Relaxed structures: Imma BaAg2(011) on I-4 Cu2ZnGeTe4(100)

5 cells of BaAg2(011) on 2 of Cu2ZnGeTe4(100), with [01-1] along [010]; the film is strained by +3.7% and −3.6% in the plane and +0.5% along its normal. The learned potential PET-MAD placed the film on the substrate, for up to three pairs of terminations. DFT then relaxed up to 6 Å on each side of the interface, with the rest of the substrate held and the rest of the film rigid, and the same atoms of each slab alone.

The interface (40 Ag, 20 Ba, 32 Cu, 16 Ge, 64 Te and 16 Zn atoms), relaxed in r2SCAN+rVV10:
188
Lattice="-11.9875 0 0 -5.9938 -11.93 0 0 0 48" pbc="T T F"
Te -10.994 -0.841 6.624
Te -5 -0.841 6.624
Te -12.982 -10.785 6.829
Te -6.989 -10.785 6.829
Ge -11.449 -8.81 8.052
Ge -5.455 -8.81 8.052
Zn -15.077 -11.822 8.278
Zn -9.083 -11.822 8.278
Cu -11.544 -2.309 8.545
Cu -5.551 -2.309 8.545
Cu -14.968 -6.031 9.058
Cu -8.974 -6.031 9.058
Te -13.346 -7.704 9.696
Te -7.352 -7.704 9.696
Te -10.599 -4.353 9.696
Te -4.605 -4.353 9.696
Te -7.574 -1.456 9.778
Te -1.58 -1.456 9.778
Te -16.458 -10.403 9.944
Te -10.465 -10.403 9.944
Cu -6.028 -0.037 11.249
Cu -0.034 -0.037 11.249
Cu -14.947 -8.923 11.334
Cu -8.953 -8.923 11.334
Zn -12.062 -6.019 11.256
Zn -6.068 -6.019 11.256
Ge -9.003 -2.987 11.326
Ge -3.009 -2.987 11.326
Te -13.48 -10.455 12.727
Te -7.486 -10.455 12.727
Te -10.423 -7.44 12.799
Te -4.429 -7.44 12.799
Te -10.555 -1.475 12.788
Te -4.562 -1.475 12.788
Te -13.492 -4.49 12.86
Te -7.498 -4.49 12.86
Ge -11.988 -8.947 14.292
Ge -5.994 -8.947 14.292
Cu -8.991 -5.965 14.292
Cu -2.997 -5.965 14.292
Cu -11.988 -2.983 14.292
Cu -5.994 -2.983 14.292
Zn -8.991 0 14.292
Zn -2.997 0 14.292
Te -10.483 -4.49 15.724
Te -4.489 -4.49 15.724
Te -13.552 -7.44 15.784
Te -7.559 -7.44 15.784
Te -7.426 -1.475 15.796
Te -1.432 -1.475 15.796
Te -16.489 -10.455 15.857
Te -10.495 -10.455 15.857
Cu -14.984 -8.947 17.289
Cu -8.991 -8.947 17.289
Zn -11.988 -5.965 17.289
Zn -5.994 -5.965 17.289
Ge -8.991 -2.983 17.289
Ge -2.997 -2.983 17.289
Cu -5.994 0 17.289
Cu 0 0 17.289
Te -13.48 -10.455 18.721
Te -7.486 -10.455 18.721
Te -10.423 -7.44 18.793
Te -4.429 -7.44 18.793
Te -10.555 -1.475 18.781
Te -4.562 -1.475 18.781
Te -13.492 -4.49 18.854
Te -7.498 -4.49 18.854
Ge -11.988 -8.947 20.286
Ge -5.994 -8.947 20.286
Cu -8.991 -5.965 20.286
Cu -2.997 -5.965 20.286
Cu -11.988 -2.983 20.286
Cu -5.994 -2.983 20.286
Zn -8.991 0 20.286
Zn -2.997 0 20.286
Te -10.483 -4.49 21.718
Te -4.489 -4.49 21.718
Te -13.552 -7.44 21.778
Te -7.559 -7.44 21.778
Te -7.426 -1.475 21.79
Te -1.432 -1.475 21.79
Te -16.489 -10.455 21.851
Te -10.495 -10.455 21.851
Cu -14.984 -8.947 23.283
Cu -8.991 -8.947 23.283
Zn -11.988 -5.965 23.283
Zn -5.994 -5.965 23.283
Ge -8.991 -2.983 23.283
Ge -2.997 -2.983 23.283
Cu -5.994 0 23.283
Cu 0 0 23.283
Te -13.48 -10.455 24.715
Te -7.486 -10.455 24.715
Te -10.423 -7.44 24.787
Te -4.429 -7.44 24.787
Te -13.492 -4.49 24.847
Te -7.498 -4.49 24.847
Te -10.555 -1.475 24.775
Te -4.562 -1.475 24.775
Ge -11.971 -8.985 26.23
Cu -14.933 -6.017 26.2
Zn -2.872 -0.084 26.183
Cu -8.964 -6 26.339
Cu -11.908 -3.052 26.285
Cu -5.998 -2.996 26.28
Ge -5.72 -9.203 26.38
Zn -8.95 -0.05 26.436
Te -4.424 -4.537 27.571
Te -13.629 -7.533 27.744
Te -10.556 -10.695 27.787
Te -7.401 -7.543 27.767
Te -10.383 -4.464 27.824
Te -1.312 -1.456 27.785
Te -7.256 -1.552 28.044
Te -16.362 -11.07 28.622
Cu -15.668 -8.646 28.835
Cu -8.881 -9.233 28.95
Cu -7.059 -10.925 28.965
Ge -3.287 -2.626 29.041
Zn -11.996 -6.037 29.137
Zn -5.542 -6.216 29.192
Cu -5.002 -0.925 29.236
Ge -9.024 -2.797 29.657
Ba -13.245 -10.353 30.102
Ag -9.123 -11.387 30.564
Te -10.703 -7.954 30.583
Te -7.256 -4.65 30.696
Te -13.533 -4.158 30.708
Te -4.105 -7.513 31.065
Ba -11.786 -0.922 31.157
Ba -7.356 -8.217 31.413
Ba -10.419 -4.965 32.082
Ba -4.62 -2.79 32.05
Ag -8.585 -1.897 32.433
Ag -10.613 -10.096 32.754
Ag -14.388 -5.977 32.821
Ag -12.498 -7.954 33.045
Ag -12.764 -11.886 33.084
Ag -7.978 -10.981 33.074
Ag -14.734 -9.594 33.256
Ag -13.214 -3.035 33.45
Ag -7.123 -5.188 33.481
Ag -5.345 -10.273 33.662
Ag -10.078 -7.642 34.384
Ag -10.439 -2.722 34.444
Ag -4.239 -0.43 34.361
Ag -4.515 -5.218 34.502
Ag -9.29 -0.142 34.64
Ag -15.089 -7.585 35.242
Ag -9.166 -5.207 35.45
Ag -9.146 -10.025 35.483
Ba -6.687 -7.724 35.541
Ag -3.252 -2.85 35.456
Ba -6.939 -2.651 35.53
Ba -12.628 -9.968 35.691
Ba -12.705 -5.314 35.655
Ba -0.764 -0.574 35.657
Ba -16.145 -10.012 37.929
Ba -10.151 -7.626 37.929
Ba -4.157 -5.24 37.929
Ba -10.151 -2.854 37.929
Ba -4.157 -0.468 37.929
Ag -7.728 -10.017 38.006
Ag -13.722 -7.63 38.006
Ag -7.728 -5.245 38.006
Ag -1.734 -2.858 38.006
Ag -7.728 -0.472 38.006
Ag -12.613 -10.017 39.031
Ag -6.619 -7.631 39.031
Ag -12.613 -5.245 39.031
Ag -6.619 -2.859 39.031
Ag -0.625 -0.473 39.031
Ag -10.068 -10.012 40.347
Ag -4.074 -7.626 40.347
Ag -10.068 -5.24 40.347
Ag -4.074 -2.854 40.347
Ag -10.068 -0.468 40.347
Ag -14.817 -10.009 40.935
Ag -8.823 -7.623 40.935
Ag -2.83 -5.237 40.935
Ag -8.824 -2.851 40.935
Ag -2.83 -0.465 40.935
Ba -6.47 -10.011 41.39
Ba -12.464 -7.625 41.39
Ba -6.47 -5.239 41.39
Ba -12.464 -2.853 41.39
Ba -6.47 -0.467 41.39

The strained slab of Imma BaAg2(011) alone (40 Ag and 20 Ba atoms), relaxed in r2SCAN+rVV10:
60
Lattice="-11.9875 0 0 -5.9938 -11.93 0 0 0 22.4" pbc="T T F"
Ba -4.497 -7.607 6.549
Ba -10.481 -5.229 6.55
Ba -10.48 -9.996 6.551
Ba -4.487 -2.84 6.551
Ba -10.478 -0.455 6.552
Ag -14.12 -9.998 7.001
Ag -8.135 -7.607 7.04
Ag -14.123 -5.229 7.005
Ag -8.131 -2.839 7.022
Ag -2.127 -0.458 6.992
Ag -6.882 -9.999 7.586
Ag -12.872 -7.614 7.575
Ag -6.882 -5.223 7.595
Ag -12.866 -2.841 7.569
Ag -6.871 -0.454 7.572
Ag -16.326 -9.988 8.901
Ag -10.347 -7.602 8.918
Ag -4.34 -5.218 8.908
Ag -10.338 -2.836 8.909
Ag -4.331 -0.444 8.9
Ag -9.236 -5.22 9.95
Ba -12.811 -10.004 10.013
Ag -9.245 -9.99 9.953
Ag -15.241 -7.604 9.964
Ba -6.808 -7.614 10.03
Ba -12.809 -5.218 10.018
Ba -6.808 -2.834 10.023
Ag -3.254 -2.831 9.96
Ba -0.824 -0.451 10.015
Ag -9.254 -0.449 9.963
Ba -16.155 -9.992 12.391
Ba -10.161 -7.606 12.391
Ba -4.168 -5.22 12.391
Ba -10.161 -2.834 12.391
Ba -4.168 -0.448 12.391
Ag -7.738 -9.996 12.467
Ag -13.732 -7.61 12.467
Ag -7.738 -5.224 12.467
Ag -1.744 -2.838 12.467
Ag -7.738 -0.452 12.467
Ag -12.623 -9.997 13.492
Ag -6.629 -7.611 13.492
Ag -12.623 -5.225 13.492
Ag -6.629 -2.839 13.492
Ag -0.635 -0.453 13.492
Ag -10.078 -9.992 14.809
Ag -4.084 -7.606 14.809
Ag -10.078 -5.22 14.809
Ag -4.084 -2.834 14.809
Ag -10.078 -0.448 14.809
Ag -14.827 -9.989 15.396
Ag -8.834 -7.603 15.396
Ag -2.84 -5.217 15.396
Ag -8.834 -2.831 15.396
Ag -2.84 -0.445 15.396
Ba -6.48 -9.991 15.851
Ba -12.474 -7.605 15.851
Ba -6.48 -5.219 15.851
Ba -12.474 -2.833 15.851
Ba -6.481 -0.447 15.851

The interface (40 Ag, 20 Ba, 32 Cu, 16 Ge, 64 Te and 16 Zn atoms), relaxed in r2SCAN+rVV10:
188
Lattice="-11.9875 0 0 -5.9938 -11.93 0 0 0 50.4" pbc="T T F"
Te -13.213 -10.514 7.69
Te -7.219 -10.514 7.69
Te -10.73 -7.321 7.653
Te -4.737 -7.321 7.653
Ge -11.959 -8.866 9.223
Ge -5.966 -8.866 9.223
Zn -14.755 -11.169 9.512
Zn -8.761 -11.169 9.512
Cu -15.278 -6.609 9.474
Cu -9.285 -6.609 9.474
Cu -11.972 -2.948 10.416
Cu -5.978 -2.948 10.416
Te -10.285 -4.623 10.796
Te -4.292 -4.623 10.796
Te -13.491 -7.507 10.923
Te -7.497 -7.507 10.923
Te -7.711 -1.344 10.86
Te -1.717 -1.344 10.86
Te -16.609 -10.361 11.004
Te -10.616 -10.361 11.004
Cu -14.99 -8.957 12.411
Cu -8.997 -8.957 12.411
Zn -11.973 -5.945 12.381
Zn -5.979 -5.945 12.381
Ge -9.007 -2.993 12.443
Ge -3.013 -2.993 12.443
Cu -6.052 -0.08 12.367
Cu -0.058 -0.08 12.367
Te -13.48 -10.455 13.845
Te -7.486 -10.455 13.845
Te -10.423 -7.44 13.918
Te -4.429 -7.44 13.918
Te -10.555 -1.475 13.906
Te -4.562 -1.475 13.906
Te -13.492 -4.49 13.978
Te -7.498 -4.49 13.978
Ge -11.988 -8.947 15.41
Ge -5.994 -8.947 15.41
Cu -8.991 -5.965 15.41
Cu -2.997 -5.965 15.41
Cu -11.988 -2.983 15.41
Cu -5.994 -2.983 15.41
Zn -8.991 0 15.41
Zn -2.997 0 15.41
Te -10.483 -4.49 16.842
Te -4.489 -4.49 16.842
Te -13.552 -7.44 16.903
Te -7.559 -7.44 16.903
Te -7.426 -1.475 16.914
Te -1.432 -1.475 16.914
Te -16.489 -10.455 16.975
Te -10.495 -10.455 16.975
Cu -14.984 -8.947 18.407
Cu -8.991 -8.947 18.407
Zn -11.988 -5.965 18.407
Zn -5.994 -5.965 18.407
Ge -8.991 -2.983 18.407
Ge -2.997 -2.983 18.407
Cu -5.994 0 18.407
Cu 0 0 18.407
Te -13.48 -10.455 19.839
Te -7.486 -10.455 19.839
Te -10.423 -7.44 19.911
Te -4.429 -7.44 19.911
Te -10.555 -1.475 19.899
Te -4.562 -1.475 19.899
Te -13.492 -4.49 19.972
Te -7.498 -4.49 19.972
Ge -11.988 -8.947 21.404
Ge -5.994 -8.947 21.404
Cu -8.991 -5.965 21.404
Cu -2.997 -5.965 21.404
Cu -11.988 -2.983 21.404
Cu -5.994 -2.983 21.404
Zn -8.991 0 21.404
Zn -2.997 0 21.404
Te -10.483 -4.49 22.836
Te -4.489 -4.49 22.836
Te -13.552 -7.44 22.896
Te -7.559 -7.44 22.896
Te -7.426 -1.475 22.908
Te -1.432 -1.475 22.908
Te -16.489 -10.455 22.969
Te -10.495 -10.455 22.969
Cu -14.984 -8.947 24.401
Cu -8.991 -8.947 24.401
Zn -11.988 -5.965 24.401
Zn -5.994 -5.965 24.401
Ge -8.991 -2.983 24.401
Ge -2.997 -2.983 24.401
Cu -5.994 0 24.401
Cu 0 0 24.401
Te -13.48 -10.455 25.833
Te -7.486 -10.455 25.833
Te -10.423 -7.44 25.905
Te -4.429 -7.44 25.905
Te -10.555 -1.475 25.893
Te -4.562 -1.475 25.893
Te -13.492 -4.49 25.965
Te -7.498 -4.49 25.965
Ge -5.999 -8.97 27.259
Zn -8.826 -0.112 27.34
Cu -6.096 -2.866 27.383
Cu -12.116 -2.787 27.416
Zn -2.916 -0.057 27.413
Ge -12.295 -8.674 27.477
Cu -9.168 -5.875 27.488
Cu -3.328 -5.776 27.574
Te -16.405 -10.426 28.766
Te -10.56 -10.372 28.785
Te -7.448 -7.383 28.758
Te -10.363 -4.062 28.893
Te -1.74 -1.671 29.053
Te -7.308 -1.399 29.109
Te -4.729 -4.221 29.431
Cu -11.559 -0.602 29.464
Zn -5.054 -6.721 29.632
Te -13.719 -6.645 29.571
Cu -9.595 -8.275 29.728
Zn -11.088 -6.363 29.689
Cu -15.352 -8.491 29.987
Cu -5.297 -0.347 30.25
Ge -8.78 -3.013 30.79
Ba -7.622 -10.489 30.938
Ge -2.634 -4.511 31.076
Te -10.295 -0.883 31.662
Te -4.998 -8.246 31.934
Te -9.877 -7.17 32.031
Te -3.912 -1.079 32.255
Ba -6.809 -5.386 32.782
Ba -13.313 -7.684 32.891
Ba -12.892 -2.686 33.042
Ba -7.209 -0.598 33.035
Ag -3.35 -5.135 33.546
Ag -15.732 -10.148 33.653
Ag -9.307 -3.188 33.876
Ag -8.754 -11.321 34.13
Ag -8.809 -8.588 34.167
Ag -11.165 -10.021 34.279
Ag -10.705 -5.465 34.365
Ag -4.644 -2.857 34.415
Ag -10.419 -0.685 34.649
Ag -4.36 -7.522 34.655
Ag -13.613 -10.086 35.508
Ag -13.289 -5.327 35.536
Ag -7.173 -2.91 35.618
Ag -6.929 -7.544 35.764
Ag -0.991 -0.584 35.782
Ag -8.432 -5.3 36.477
Ag -8.311 -10.014 36.598
Ag -2.385 -2.893 36.594
Ag -14.397 -7.651 36.7
Ag -8.409 -0.591 36.705
Ba -4.783 -0.439 36.702
Ba -16.869 -10.064 36.801
Ba -10.858 -7.762 36.753
Ba -4.788 -5.147 36.863
Ba -10.832 -3.086 36.864
Ba -13.404 -10.065 39.166
Ag -9.834 -10.061 39.242
Ag -15.827 -7.675 39.242
Ba -7.41 -7.679 39.166
Ba -13.404 -5.293 39.166
Ag -9.834 -5.289 39.242
Ba -7.41 -2.907 39.166
Ag -3.84 -2.903 39.242
Ag -9.834 -0.517 39.242
Ba -1.417 -0.521 39.166
Ag -16.936 -10.061 40.267
Ag -10.943 -7.675 40.267
Ag -4.949 -5.289 40.267
Ag -10.943 -2.903 40.267
Ag -4.949 -0.517 40.267
Ag -7.494 -10.065 41.583
Ag -13.488 -7.679 41.583
Ag -7.494 -5.293 41.583
Ag -1.5 -2.907 41.583
Ag -7.494 -0.521 41.583
Ag -14.732 -10.068 42.171
Ag -8.738 -7.682 42.171
Ag -2.744 -5.296 42.171
Ag -8.738 -2.91 42.171
Ag -2.744 -0.524 42.171
Ba -11.091 -10.066 42.626
Ba -5.098 -7.68 42.626
Ba -11.091 -5.294 42.626
Ba -5.098 -2.908 42.626
Ba -11.091 -0.522 42.626
